Relaxed structures from a DFT study of an adlayer of CN on Ni/Si-terminated NiSi(111)

They can include metastable forms and reference structures, such as a clean host or a free molecule. Learned potentials proposed many of the starting structures, and made any amorphous part.

A slab (C10N10Ni42Si48), relaxed in rev-vdW-DF2 with the first 51 atoms held:
110
Lattice="12.2077 0 0 -3.6401 9.4845 0 0 0 25" pbc="T T F"
Si 10.925 0.632 6
Si 5.643 3.794 6
Si 0.36 6.955 6
Ni 10.224 2.833 6.214
Ni 4.942 5.995 6.214
Ni -0.341 9.156 6.214
Si 5.426 0.475 6.349
Si 0.144 3.637 6.349
Si 7.069 6.798 6.349
Si 1.746 1.488 6.425
Si 8.671 4.65 6.425
Si 3.389 7.811 6.425
Ni 3.874 2.291 6.56
Ni -1.409 5.453 6.56
Ni 5.516 8.614 6.56
Si 8.455 1.331 6.774
Si 3.172 4.492 6.774
Si -2.11 7.654 6.774
Ni 6.365 2.25 7.511
Ni 1.083 5.412 7.511
Ni 8.008 8.573 7.511
Ni -0.119 1.743 7.78
Ni 6.806 4.905 7.78
Ni 1.523 8.066 7.78
Si 9.998 2.662 8.517
Si 4.716 5.824 8.517
Si -0.567 8.985 8.517
Ni 2.372 1.702 8.731
Ni 9.297 4.863 8.731
Ni 4.015 8.025 8.731
Si 6.102 0.357 8.942
Si 4.499 2.505 8.866
Si 0.82 3.518 8.942
Si -0.783 5.667 8.866
Si 7.745 6.68 8.942
Si 6.142 8.828 8.866
Ni 8.229 1.16 9.077
Ni 2.947 4.321 9.077
Ni -2.336 7.483 9.077
Si 0.603 0.2 9.291
Si 7.528 3.361 9.291
Si 2.246 6.522 9.291
Ni 10.721 1.119 10.028
Ni 5.438 4.28 10.028
Ni 0.156 7.441 10.028
Ni 4.236 0.612 10.296
Ni -1.046 3.773 10.296
Ni 5.879 6.934 10.296
Si 2.147 1.531 11.033
Si 9.072 4.692 11.033
Si 3.789 7.854 11.033
Ni 6.699 0.548 11.344
Ni 1.428 3.715 11.303
Si 8.838 1.341 11.402
Si 5.158 2.386 11.388
Si 3.568 4.552 11.401
Ni 8.327 6.884 11.383
Si 6.844 8.713 11.367
Si -0.099 5.551 11.459
Si -1.666 7.67 11.514
Ni 7.3 3.157 11.579
Ni 2.019 6.33 11.579
Ni -3.223 9.472 11.582
Si -0.34 2.223 11.786
Si 6.528 5.372 11.809
Si 1.221 8.55 11.863
Ni 2.85 0.07 12.575
Ni 9.757 3.093 12.564
Ni 4.441 6.303 12.627
Ni -2.02 5.714 12.684
Ni 3.321 2.686 12.751
Ni 5.021 8.899 12.754
Ni 5.654 2.529 13.625
Ni 7.425 8.802 13.615
Si 1.322 3.113 13.723
Si 3.02 9.393 13.689
Si 7.899 3.497 13.847
Ni 0.185 5.923 13.814
Si 8.254 6.303 13.769
Si 2.448 6.73 13.845
Si 1.018 0.323 13.885
Si 9.533 1.119 14.068
Ni -0.587 1.963 14.06
Ni 6.346 5.128 14.081
Si 4.145 4.308 14.213
Ni 1.003 8.458 14.209
Si -1.33 4.247 14.299
Si 5.711 7.376 14.285
Si 3.93 1.163 14.358
C 1.51 4.804 14.532
C 6.923 1.547 14.564
C 8.733 7.871 14.629
N 8.13 1.992 14.867
N 2.713 5.242 14.87
N -2.343 8.395 15.04
Si -0.771 7.442 15.181
C 10.972 1.405 15.74
C 5.229 4.376 15.765
C 3.008 1.67 15.889
C 10.01 4.354 15.925
C 5.019 7.588 15.974
C 1.386 8.986 15.954
N 6.226 4.669 16.333
N 10.528 0.905 16.71
N 2.314 2.107 16.722
N 9.406 4.445 16.92
C -0.754 7.028 16.964
N 4.505 7.655 17.02
N 1.732 9.434 16.982
N -0.692 6.728 18.088

A slab (C10N10Ni42Si48), relaxed in rev-vdW-DF2 with the first 51 atoms held:
110
Lattice="12.2077 0 0 -3.6401 9.4845 0 0 0 25" pbc="T T F"
Si 10.925 0.632 6
Si 5.643 3.794 6
Si 0.36 6.955 6
Ni 10.224 2.833 6.214
Ni 4.942 5.995 6.214
Ni -0.341 9.156 6.214
Si 5.426 0.475 6.349
Si 0.144 3.637 6.349
Si 7.069 6.798 6.349
Si 1.746 1.488 6.425
Si 8.671 4.65 6.425
Si 3.389 7.811 6.425
Ni 3.874 2.291 6.56
Ni -1.409 5.453 6.56
Ni 5.516 8.614 6.56
Si 8.455 1.331 6.774
Si 3.172 4.492 6.774
Si -2.11 7.654 6.774
Ni 6.365 2.25 7.511
Ni 1.083 5.412 7.511
Ni 8.008 8.573 7.511
Ni -0.119 1.743 7.78
Ni 6.806 4.905 7.78
Ni 1.523 8.066 7.78
Si 9.998 2.662 8.517
Si 4.716 5.824 8.517
Si -0.567 8.985 8.517
Ni 2.372 1.702 8.731
Ni 9.297 4.863 8.731
Ni 4.015 8.025 8.731
Si 6.102 0.357 8.942
Si 4.499 2.505 8.866
Si 0.82 3.518 8.942
Si -0.783 5.667 8.866
Si 7.745 6.68 8.942
Si 6.142 8.828 8.866
Ni 8.229 1.16 9.077
Ni 2.947 4.321 9.077
Ni -2.336 7.483 9.077
Si 0.603 0.2 9.291
Si 7.528 3.361 9.291
Si 2.246 6.522 9.291
Ni 10.721 1.119 10.028
Ni 5.438 4.28 10.028
Ni 0.156 7.441 10.028
Ni 4.236 0.612 10.296
Ni -1.046 3.773 10.296
Ni 5.879 6.934 10.296
Si 2.147 1.531 11.033
Si 9.072 4.692 11.033
Si 3.789 7.854 11.033
Ni 6.703 0.541 11.337
Ni 1.421 3.715 11.308
Si 8.838 1.34 11.402
Si 5.17 2.379 11.405
Si 3.564 4.546 11.395
Ni 8.342 6.889 11.373
Si 6.848 8.712 11.367
Si -0.098 5.553 11.46
Si -1.665 7.67 11.508
Ni 7.301 3.155 11.589
Ni 2.018 6.33 11.58
Ni -3.223 9.472 11.582
Si -0.348 2.221 11.788
Si 6.55 5.375 11.789
Si 1.219 8.549 11.86
Ni 2.845 0.063 12.576
Ni 9.743 3.094 12.575
Ni 4.453 6.306 12.604
Ni 3.314 2.667 12.735
Ni -2.005 5.707 12.694
Ni 5.025 8.888 12.751
Ni 7.417 8.79 13.622
Ni 5.609 2.54 13.681
Si 1.325 3.103 13.743
Si 8.239 6.288 13.746
Si 3.017 9.364 13.68
Ni 0.236 5.863 13.819
Si 1.014 0.307 13.891
Si 7.878 3.504 13.873
Si 2.475 6.713 13.853
Si 9.523 1.116 14.061
Ni -0.592 1.956 14.064
Si 4.187 4.36 14.085
Ni 6.315 5.123 14.081
Ni 0.998 8.429 14.199
Si -1.318 4.225 14.304
Si 5.701 7.364 14.307
Si 3.917 1.141 14.373
C 6.904 1.52 14.554
C 1.58 4.775 14.57
C 8.727 7.849 14.619
N 8.106 1.975 14.855
N 2.789 5.223 14.88
N -2.342 8.363 15.025
Si -0.776 7.393 15.144
C 10.951 1.42 15.745
C 5.615 4.584 15.748
C 2.939 1.622 15.874
C 9.906 4.362 15.87
C 4.982 7.653 15.972
C 1.307 8.951 15.961
N 10.504 0.953 16.729
N 2.186 2.02 16.675
N 5.114 4.13 16.713
N 9.123 4.493 16.728
C -0.787 6.914 16.912
N 4.474 7.818 17.011
N 1.6 9.377 17.015
N -0.755 6.551 18.019

A slab (C12N12Ni42Si48), relaxed in rev-vdW-DF2 with the first 51 atoms held:
114
Lattice="12.2077 0 0 -3.6401 9.4845 0 0 0 25" pbc="T T F"
Si 10.925 0.632 6
Si 5.643 3.794 6
Si 0.36 6.955 6
Ni 10.224 2.833 6.214
Ni 4.942 5.995 6.214
Ni -0.341 9.156 6.214
Si 5.426 0.475 6.349
Si 0.144 3.637 6.349
Si 7.069 6.798 6.349
Si 1.746 1.488 6.425
Si 8.671 4.65 6.425
Si 3.389 7.811 6.425
Ni 3.874 2.291 6.56
Ni -1.409 5.453 6.56
Ni 5.516 8.614 6.56
Si 8.455 1.331 6.774
Si 3.172 4.492 6.774
Si -2.11 7.654 6.774
Ni 6.365 2.25 7.511
Ni 1.083 5.412 7.511
Ni 8.008 8.573 7.511
Ni -0.119 1.743 7.78
Ni 6.806 4.905 7.78
Ni 1.523 8.066 7.78
Si 9.998 2.662 8.517
Si 4.716 5.824 8.517
Si -0.567 8.985 8.517
Ni 2.372 1.702 8.731
Ni 9.297 4.863 8.731
Ni 4.015 8.025 8.731
Si 6.102 0.357 8.942
Si 4.499 2.505 8.866
Si 0.82 3.518 8.942
Si -0.783 5.667 8.866
Si 7.745 6.68 8.942
Si 6.142 8.828 8.866
Ni 8.229 1.16 9.077
Ni 2.947 4.321 9.077
Ni -2.336 7.483 9.077
Si 0.603 0.2 9.291
Si 7.528 3.361 9.291
Si 2.246 6.522 9.291
Ni 10.721 1.119 10.028
Ni 5.438 4.28 10.028
Ni 0.156 7.441 10.028
Ni 4.236 0.612 10.296
Ni -1.046 3.773 10.296
Ni 5.879 6.934 10.296
Si 2.147 1.531 11.033
Si 9.072 4.692 11.033
Si 3.789 7.854 11.033
Ni 6.717 0.547 11.331
Ni 1.438 3.722 11.261
Ni 8.362 6.919 11.277
Si 5.171 2.381 11.42
Si 3.575 4.494 11.444
Si -0.108 5.556 11.407
Si 6.846 8.731 11.385
Si 8.855 1.357 11.464
Si -1.674 7.704 11.485
Ni 7.3 3.187 11.649
Ni 2.01 6.311 11.567
Ni 0.403 0.05 11.661
Si -0.406 2.235 11.8
Si 6.53 5.374 11.764
Si 1.218 8.552 11.844
Ni 4.437 6.305 12.534
Ni 2.818 0.046 12.628
Ni 9.69 3.171 12.612
Ni -1.995 5.723 12.664
Ni 3.325 2.622 12.798
Ni 5.05 8.873 12.778
Si 8.16 6.296 13.503
Si 1.266 3.156 13.554
Ni 7.458 8.68 13.642
Si 3.018 9.327 13.641
Ni 5.667 2.49 13.676
Ni 0.27 5.779 13.719
Si 2.55 6.622 13.819
Ni -0.676 1.976 13.993
Si 7.907 3.369 14.037
Ni 6.246 5.105 13.961
Si 1.054 0.108 14.065
Ni 1.056 8.319 14.138
Si -1.353 4.229 14.284
Si 5.597 7.303 14.286
Si 3.951 1.062 14.368
C 1.583 4.724 14.527
Si 9.628 0.793 14.618
C 6.933 1.441 14.562
Si 4.269 4.104 14.637
C 8.773 7.663 14.592
N 8.142 1.81 14.901
N 2.772 5.159 14.868
N -2.268 8.053 15.019
Si -0.645 7.245 15.166
C 0.603 1.239 15.487
C 7.55 4.488 15.511
C 1.735 8.748 15.82
C 10.337 4.26 16.046
C 4.841 7.249 15.956
C 3.298 1.118 16.092
N 0.041 2.054 16.142
N 7.07 5.316 16.208
C 9.926 0.279 16.369
C 4.55 3.719 16.417
N 2.302 9.164 16.761
N 4.268 6.986 16.939
C -0.502 6.951 16.959
N 2.834 0.97 17.153
N 10.004 4.218 17.164
N 6.629 9.464 17.443
N 4.866 3.533 17.525
N -0.329 6.768 18.097

A slab (C12N12Ni42Si48), relaxed in rev-vdW-DF2 with the first 51 atoms held:
114
Lattice="12.2077 0 0 -3.6401 9.4845 0 0 0 25" pbc="T T F"
Si 10.925 0.632 6
Si 5.643 3.794 6
Si 0.36 6.955 6
Ni 10.224 2.833 6.214
Ni 4.942 5.995 6.214
Ni -0.341 9.156 6.214
Si 5.426 0.475 6.349
Si 0.144 3.637 6.349
Si 7.069 6.798 6.349
Si 1.746 1.488 6.425
Si 8.671 4.65 6.425
Si 3.389 7.811 6.425
Ni 3.874 2.291 6.56
Ni -1.409 5.453 6.56
Ni 5.516 8.614 6.56
Si 8.455 1.331 6.774
Si 3.172 4.492 6.774
Si -2.11 7.654 6.774
Ni 6.365 2.25 7.511
Ni 1.083 5.412 7.511
Ni 8.008 8.573 7.511
Ni -0.119 1.743 7.78
Ni 6.806 4.905 7.78
Ni 1.523 8.066 7.78
Si 9.998 2.662 8.517
Si 4.716 5.824 8.517
Si -0.567 8.985 8.517
Ni 2.372 1.702 8.731
Ni 9.297 4.863 8.731
Ni 4.015 8.025 8.731
Si 6.102 0.357 8.942
Si 4.499 2.505 8.866
Si 0.82 3.518 8.942
Si -0.783 5.667 8.866
Si 7.745 6.68 8.942
Si 6.142 8.828 8.866
Ni 8.229 1.16 9.077
Ni 2.947 4.321 9.077
Ni -2.336 7.483 9.077
Si 0.603 0.2 9.291
Si 7.528 3.361 9.291
Si 2.246 6.522 9.291
Ni 10.721 1.119 10.028
Ni 5.438 4.28 10.028
Ni 0.156 7.441 10.028
Ni 4.236 0.612 10.296
Ni -1.046 3.773 10.296
Ni 5.879 6.934 10.296
Si 2.147 1.531 11.033
Si 9.072 4.692 11.033
Si 3.789 7.854 11.033
Ni 6.721 0.56 11.262
Ni 1.437 3.758 11.277
Ni 8.36 6.87 11.331
Si 8.858 1.333 11.444
Si 5.175 2.394 11.406
Si -0.079 5.569 11.385
Si 6.813 8.704 11.419
Si 3.608 4.543 11.485
Si -1.71 7.679 11.464
Ni 0.375 0.025 11.649
Ni 7.293 3.149 11.567
Ni 2.045 6.373 11.662
Si -0.395 2.213 11.764
Si 6.5 5.39 11.844
Si 1.237 8.558 11.8
Ni 9.72 3.143 12.534
Ni 2.765 0.009 12.612
Ni 4.46 6.369 12.628
Ni 3.288 2.56 12.664
Ni -1.875 5.711 12.778
Ni 4.968 8.945 12.799
Si 1.236 3.133 13.503
Ni 0.532 5.518 13.642
Si 8.301 6.164 13.641
Si 2.909 9.479 13.555
Ni 5.553 2.616 13.718
Ni 7.31 8.812 13.676
Si 7.833 3.461 13.819
Si 0.981 0.206 14.037
Ni -0.679 1.943 13.961
Ni 0.967 8.299 13.993
Ni 6.338 5.157 14.137
Si 2.696 6.43 14.064
Si 3.93 1.067 14.283
Si -1.328 4.141 14.286
Si 5.594 7.385 14.368
C 6.867 1.563 14.527
Si 9.551 0.943 14.635
C 1.847 4.502 14.592
Si -0.936 7.116 14.619
C 8.575 7.762 14.562
N 8.055 1.998 14.869
N -2.423 8.132 14.901
N 3.014 4.89 15.02
Si 4.637 4.083 15.164
C 0.626 1.326 15.509
C 2.245 7.56 15.488
C 7.017 5.583 15.82
C 3.411 1.093 16.045
C 10.124 4.084 15.956
C 4.941 7.439 16.092
N 1.683 8.375 16.142
N 0.146 2.153 16.206
C 9.834 0.554 16.415
C -0.64 6.602 16.37
N 7.584 5.995 16.762
N 9.553 3.82 16.941
C 4.781 3.782 16.957
N 3.074 1.047 17.162
N 4.477 7.288 17.152
N -0.3 6.302 17.446
N 10.154 0.363 17.52
N 4.956 3.589 18.093

A slab (C12N12Ni42Si48), relaxed in rev-vdW-DF2 with the first 51 atoms held:
114
Lattice="12.2077 0 0 -3.6401 9.4845 0 0 0 25" pbc="T T F"
Si 10.925 0.632 6
Si 5.643 3.794 6
Si 0.36 6.955 6
Ni 10.224 2.833 6.214
Ni 4.942 5.995 6.214
Ni -0.341 9.156 6.214
Si 5.426 0.475 6.349
Si 0.144 3.637 6.349
Si 7.069 6.798 6.349
Si 1.746 1.488 6.425
Si 8.671 4.65 6.425
Si 3.389 7.811 6.425
Ni 3.874 2.291 6.56
Ni -1.409 5.453 6.56
Ni 5.516 8.614 6.56
Si 8.455 1.331 6.774
Si 3.172 4.492 6.774
Si -2.11 7.654 6.774
Ni 6.365 2.25 7.511
Ni 1.083 5.412 7.511
Ni 8.008 8.573 7.511
Ni -0.119 1.743 7.78
Ni 6.806 4.905 7.78
Ni 1.523 8.066 7.78
Si 9.998 2.662 8.517
Si 4.716 5.824 8.517
Si -0.567 8.985 8.517
Ni 2.372 1.702 8.731
Ni 9.297 4.863 8.731
Ni 4.015 8.025 8.731
Si 6.102 0.357 8.942
Si 4.499 2.505 8.866
Si 0.82 3.518 8.942
Si -0.783 5.667 8.866
Si 7.745 6.68 8.942
Si 6.142 8.828 8.866
Ni 8.229 1.16 9.077
Ni 2.947 4.321 9.077
Ni -2.336 7.483 9.077
Si 0.603 0.2 9.291
Si 7.528 3.361 9.291
Si 2.246 6.522 9.291
Ni 10.721 1.119 10.028
Ni 5.438 4.28 10.028
Ni 0.156 7.441 10.028
Ni 4.236 0.612 10.296
Ni -1.046 3.773 10.296
Ni 5.879 6.934 10.296
Si 2.147 1.531 11.033
Si 9.072 4.692 11.033
Si 3.789 7.854 11.033
Ni 6.723 0.582 11.272
Ni 1.44 3.743 11.272
Ni 8.366 6.905 11.272
Si 5.185 2.402 11.393
Si -0.097 5.564 11.393
Si 6.828 8.725 11.393
Si 8.865 1.36 11.462
Si 3.582 4.521 11.462
Si -1.7 7.683 11.462
Ni 0.383 0.041 11.652
Ni 7.308 3.202 11.652
Ni 2.026 6.364 11.652
Si -0.414 2.228 11.791
Si 6.512 5.39 11.79
Si 1.229 8.552 11.791
Ni 2.78 0.006 12.612
Ni 9.705 3.167 12.612
Ni 4.423 6.329 12.612
Ni 3.344 2.555 12.738
Ni -1.938 5.716 12.739
Ni 4.986 8.878 12.739
Si 1.272 3.101 13.5
Si 8.198 6.263 13.5
Si 2.915 9.425 13.5
Ni 5.693 2.459 13.662
Ni 0.411 5.62 13.662
Ni 7.336 8.781 13.662
Si 1.001 0.175 14.034
Ni -0.656 1.944 13.991
Si 7.926 3.336 14.034
Ni 6.269 5.106 13.991
Si 2.644 6.497 14.033
Ni 0.987 8.268 13.992
Si 3.962 1.019 14.305
Si -1.32 4.179 14.305
Si 5.604 7.341 14.305
C 6.959 1.41 14.557
C 1.678 4.571 14.557
C 8.602 7.732 14.557
Si 9.697 0.829 14.78
Si 4.416 3.99 14.781
Si -0.868 7.152 14.779
N 8.158 1.776 14.926
N 2.876 4.936 14.926
N -2.407 8.098 14.925
C 0.687 1.31 15.498
C 7.614 4.472 15.498
C 2.331 7.633 15.497
C 3.431 1 16.064
C 10.357 4.162 16.063
C 5.073 7.322 16.064
N 0.23 2.138 16.209
N 7.156 5.301 16.209
N 1.872 8.462 16.207
C 9.982 0.49 16.566
C 4.701 3.653 16.568
C -0.583 6.815 16.566
N 3.05 0.845 17.156
N 9.977 4.006 17.156
N 4.692 7.165 17.156
N 10.289 0.311 17.677
N 5.007 3.474 17.679
N -0.277 6.638 17.677

A slab (C12N12Ni42Si48), relaxed in rev-vdW-DF2 with the first 51 atoms held:
114
Lattice="12.2077 0 0 -3.6401 9.4845 0 0 0 25" pbc="T T F"
Si 10.925 0.632 6
Si 5.643 3.794 6
Si 0.36 6.955 6
Ni 10.224 2.833 6.214
Ni 4.942 5.995 6.214
Ni -0.341 9.156 6.214
Si 5.426 0.475 6.349
Si 0.144 3.637 6.349
Si 7.069 6.798 6.349
Si 1.746 1.488 6.425
Si 8.671 4.65 6.425
Si 3.389 7.811 6.425
Ni 3.874 2.291 6.56
Ni -1.409 5.453 6.56
Ni 5.516 8.614 6.56
Si 8.455 1.331 6.774
Si 3.172 4.492 6.774
Si -2.11 7.654 6.774
Ni 6.365 2.25 7.511
Ni 1.083 5.412 7.511
Ni 8.008 8.573 7.511
Ni -0.119 1.743 7.78
Ni 6.806 4.905 7.78
Ni 1.523 8.066 7.78
Si 9.998 2.662 8.517
Si 4.716 5.824 8.517
Si -0.567 8.985 8.517
Ni 2.372 1.702 8.731
Ni 9.297 4.863 8.731
Ni 4.015 8.025 8.731
Si 6.102 0.357 8.942
Si 4.499 2.505 8.866
Si 0.82 3.518 8.942
Si -0.783 5.667 8.866
Si 7.745 6.68 8.942
Si 6.142 8.828 8.866
Ni 8.229 1.16 9.077
Ni 2.947 4.321 9.077
Ni -2.336 7.483 9.077
Si 0.603 0.2 9.291
Si 7.528 3.361 9.291
Si 2.246 6.522 9.291
Ni 10.721 1.119 10.028
Ni 5.438 4.28 10.028
Ni 0.156 7.441 10.028
Ni 4.236 0.612 10.296
Ni -1.046 3.773 10.296
Ni 5.879 6.934 10.296
Si 2.147 1.531 11.033
Si 9.072 4.692 11.033
Si 3.789 7.854 11.033
Ni 6.717 0.547 11.33
Ni 1.438 3.722 11.261
Ni 8.361 6.92 11.278
Si 5.171 2.381 11.419
Si 3.576 4.495 11.443
Si -0.108 5.555 11.409
Si 6.845 8.731 11.384
Si 8.855 1.357 11.464
Si -1.674 7.705 11.486
Ni 7.3 3.187 11.649
Ni 2.01 6.311 11.567
Ni 0.402 0.05 11.661
Si -0.405 2.236 11.8
Si 6.529 5.374 11.764
Si 1.217 8.552 11.846
Ni 4.435 6.305 12.535
Ni 2.818 0.048 12.63
Ni 9.69 3.171 12.612
Ni -1.997 5.724 12.665
Ni 3.326 2.622 12.799
Ni 5.049 8.873 12.777
Si 8.159 6.298 13.504
Si 1.268 3.154 13.552
Ni 7.455 8.682 13.641
Si 3.018 9.329 13.64
Ni 5.667 2.492 13.677
Ni 0.263 5.788 13.724
Si 2.545 6.624 13.818
Ni -0.675 1.976 13.991
Si 7.907 3.371 14.037
Ni 6.246 5.106 13.961
Si 1.05 0.117 14.063
Ni 1.057 8.325 14.143
Si -1.355 4.229 14.283
Si 5.597 7.303 14.285
Si 3.952 1.065 14.371
C 1.578 4.726 14.521
Si 9.629 0.794 14.618
C 6.934 1.443 14.56
Si 4.265 4.107 14.63
C 8.771 7.667 14.59
N 8.143 1.812 14.9
N 2.767 5.16 14.865
N -2.273 8.063 15.017
Si -0.649 7.259 15.17
C 0.604 1.245 15.49
C 7.551 4.489 15.511
C 1.743 8.761 15.819
C 10.339 4.257 16.047
C 4.84 7.248 15.955
C 3.298 1.123 16.095
N 0.044 2.059 16.147
N 7.072 5.314 16.212
C 9.925 0.281 16.369
C 4.546 3.724 16.412
N 2.307 9.169 16.765
N -0.549 6.975 16.851
N 4.267 6.985 16.938
N 2.838 0.971 17.157
N 10.02 4.229 17.169
N 6.626 9.467 17.445
N 4.86 3.539 17.52
C -0.384 6.837 18.024

A slab (C16N16Ni42Si48), relaxed in rev-vdW-DF2 with the first 51 atoms held:
122
Lattice="12.2077 0 0 -3.6401 9.4845 0 0 0 25" pbc="T T F"
Si 10.925 0.632 6
Si 5.643 3.794 6
Si 0.36 6.955 6
Ni 10.224 2.833 6.214
Ni 4.942 5.995 6.214
Ni -0.341 9.156 6.214
Si 5.426 0.475 6.349
Si 0.144 3.637 6.349
Si 7.069 6.798 6.349
Si 1.746 1.488 6.425
Si 8.671 4.65 6.425
Si 3.389 7.811 6.425
Ni 3.874 2.291 6.56
Ni -1.409 5.453 6.56
Ni 5.516 8.614 6.56
Si 8.455 1.331 6.774
Si 3.172 4.492 6.774
Si -2.11 7.654 6.774
Ni 6.365 2.25 7.511
Ni 1.083 5.412 7.511
Ni 8.008 8.573 7.511
Ni -0.119 1.743 7.78
Ni 6.806 4.905 7.78
Ni 1.523 8.066 7.78
Si 9.998 2.662 8.517
Si 4.716 5.824 8.517
Si -0.567 8.985 8.517
Ni 2.372 1.702 8.731
Ni 9.297 4.863 8.731
Ni 4.015 8.025 8.731
Si 6.102 0.357 8.942
Si 4.499 2.505 8.866
Si 0.82 3.518 8.942
Si -0.783 5.667 8.866
Si 7.745 6.68 8.942
Si 6.142 8.828 8.866
Ni 8.229 1.16 9.077
Ni 2.947 4.321 9.077
Ni -2.336 7.483 9.077
Si 0.603 0.2 9.291
Si 7.528 3.361 9.291
Si 2.246 6.522 9.291
Ni 10.721 1.119 10.028
Ni 5.438 4.28 10.028
Ni 0.156 7.441 10.028
Ni 4.236 0.612 10.296
Ni -1.046 3.773 10.296
Ni 5.879 6.934 10.296
Si 2.147 1.531 11.033
Si 9.072 4.692 11.033
Si 3.789 7.854 11.033
Ni 6.697 0.534 11.175
Ni 1.38 3.768 11.197
Si 5.204 2.346 11.335
Ni 8.426 6.902 11.299
Si 8.8 1.321 11.4
Si 3.547 4.585 11.37
Si 6.822 8.707 11.428
Ni 7.3 3.192 11.53
Si -0.147 5.569 11.477
Ni 0.414 0.022 11.572
Ni 1.995 6.339 11.566
Si -1.618 7.752 11.629
Si -0.254 2.208 11.77
Si 1.287 8.589 11.795
Si 6.599 5.386 11.857
Ni 3.236 2.696 12.534
Ni 9.73 3.06 12.643
Ni 4.529 6.28 12.575
Ni 2.824 0.112 12.787
Ni -1.947 5.734 12.944
Ni 4.875 8.948 12.878
Ni 5.384 3.413 13.377
Si 8.267 6.534 13.574
Ni 7.32 8.961 13.601
Ni 0.5 5.545 13.682
Si 7.841 3.329 13.833
Si 2.646 6.526 13.75
Ni 0.955 8.026 13.861
Si 9.556 1.174 13.999
Ni -0.346 1.825 13.98
C 6.465 2.162 14.197
N 3.934 2.321 14.198
Si -1.202 4.039 14.239
Ni 6.431 5.377 14.177
Si 5.749 7.5 14.367
Si 1.26 3.556 14.464
N 8.621 7.98 14.502
Si 3.179 8.893 14.479
Si 4.239 0.613 14.616
N 6.032 1.025 14.573
C 3.15 3.352 14.564
Si 1.46 0.727 14.927
C -2.44 8.353 14.973
Si -1.433 6.786 15.209
C 7.773 4.296 15.419
Si 4.544 4.477 15.412
N 0.313 6.931 15.378
C 11.464 0.95 15.577
C 2.602 6.116 15.634
C 8.799 1.349 15.677
C 10.543 3.799 16.008
C 1.155 6.117 16.023
N 7.375 5.059 16.237
C 5.727 7.668 16.192
N 3.497 5.527 16.296
C 3.057 8.616 16.315
C 3.845 0.339 16.4
C 1.112 3.924 16.428
N 11.422 0.502 16.671
N 8.26 1.439 16.71
C 1.454 1.615 16.674
C 5.103 3.347 16.761
N -2.028 6.444 16.8
N 0.889 5.094 16.89
N 1.279 2.721 17.11
N 10.348 3.495 17.118
N 5.899 7.667 17.347
N 3.369 0.006 17.415
N 2.722 8.422 17.416
N 5.401 2.585 17.589
C -2.419 6.547 17.92

A slab (C16N16Ni42Si48), relaxed in rev-vdW-DF2 with the first 51 atoms held:
122
Lattice="12.2077 0 0 -3.6401 9.4845 0 0 0 25" pbc="T T F"
Si 10.925 0.632 6
Si 5.643 3.794 6
Si 0.36 6.955 6
Ni 10.224 2.833 6.214
Ni 4.942 5.995 6.214
Ni -0.341 9.156 6.214
Si 5.426 0.475 6.349
Si 0.144 3.637 6.349
Si 7.069 6.798 6.349
Si 1.746 1.488 6.425
Si 8.671 4.65 6.425
Si 3.389 7.811 6.425
Ni 3.874 2.291 6.56
Ni -1.409 5.453 6.56
Ni 5.516 8.614 6.56
Si 8.455 1.331 6.774
Si 3.172 4.492 6.774
Si -2.11 7.654 6.774
Ni 6.365 2.25 7.511
Ni 1.083 5.412 7.511
Ni 8.008 8.573 7.511
Ni -0.119 1.743 7.78
Ni 6.806 4.905 7.78
Ni 1.523 8.066 7.78
Si 9.998 2.662 8.517
Si 4.716 5.824 8.517
Si -0.567 8.985 8.517
Ni 2.372 1.702 8.731
Ni 9.297 4.863 8.731
Ni 4.015 8.025 8.731
Si 6.102 0.357 8.942
Si 4.499 2.505 8.866
Si 0.82 3.518 8.942
Si -0.783 5.667 8.866
Si 7.745 6.68 8.942
Si 6.142 8.828 8.866
Ni 8.229 1.16 9.077
Ni 2.947 4.321 9.077
Ni -2.336 7.483 9.077
Si 0.603 0.2 9.291
Si 7.528 3.361 9.291
Si 2.246 6.522 9.291
Ni 10.721 1.119 10.028
Ni 5.438 4.28 10.028
Ni 0.156 7.441 10.028
Ni 4.236 0.612 10.296
Ni -1.046 3.773 10.296
Ni 5.879 6.934 10.296
Si 2.147 1.531 11.033
Si 9.072 4.692 11.033
Si 3.789 7.854 11.033
Ni 6.718 0.553 11.151
Ni 1.38 3.748 11.299
Ni 8.341 6.927 11.298
Si 8.812 1.376 11.4
Si 5.208 2.331 11.374
Si 6.796 8.734 11.408
Ni 7.313 3.213 11.517
Si 3.578 4.513 11.502
Si -0.131 5.575 11.502
Si -1.684 7.689 11.522
Ni -3.214 9.481 11.492
Ni 2.039 6.301 11.609
Si 1.403 8.552 11.734
Si -0.319 2.159 11.884
Si 6.567 5.44 11.855
Ni -0.6 9.417 12.471
Ni 4.475 6.369 12.637
Ni 3.28 2.496 12.661
Ni -2.081 5.753 12.723
Ni 9.586 3.108 12.763
Ni 4.902 9.016 12.866
Ni 5.344 3.802 13.127
Ni 7.459 9.141 13.533
Si 1.036 3.713 13.663
Si 8.406 6.847 13.677
Si 1.526 7.514 13.834
Si 7.636 3.308 13.882
Ni 0.143 5.749 13.882
Si 9.516 1.208 14.085
Ni -0.606 2.166 14.133
Ni 6.587 5.567 14.129
C 3.161 6.49 14.124
N 6.174 2.344 14.17
Si 5.941 7.673 14.316
C 5.792 1.156 14.426
C 2.732 3.255 14.406
Si -1.538 4.335 14.396
Si 3.258 9.105 14.454
Si 4 0.593 14.568
N 2.757 1.877 14.559
N 8.871 8.303 14.554
Ni -0.661 8.026 14.71
Si 4.174 4.297 15.003
C -2.301 8.927 14.987
N 3.512 5.889 15.143
Si 1.152 1.327 15.302
C 7.503 4.298 15.45
C 0.834 5.181 15.475
C 8.631 1.441 15.704
C 11.291 1.503 15.851
C 5.839 7.85 16.133
C 10.25 4.44 16.18
N 7.191 5.152 16.212
C 3.085 8.582 16.222
N 1.349 4.761 16.446
C 4.017 0.287 16.484
C 4.679 3.537 16.589
N 8.019 1.651 16.679
N 11.202 0.992 16.91
C 1.589 1.862 17.006
Si -0.933 7.588 17.057
N 10.037 4.5 17.326
N 5.856 7.902 17.3
N 2.775 8.172 17.269
N 4.982 2.803 17.441
N -0.063 9.17 17.393
N -2.486 7.781 17.764
N 1.874 2.151 18.097
N -0.078 6.572 18.133
C 8.704 7.752 18.38
C 0.507 5.968 18.974
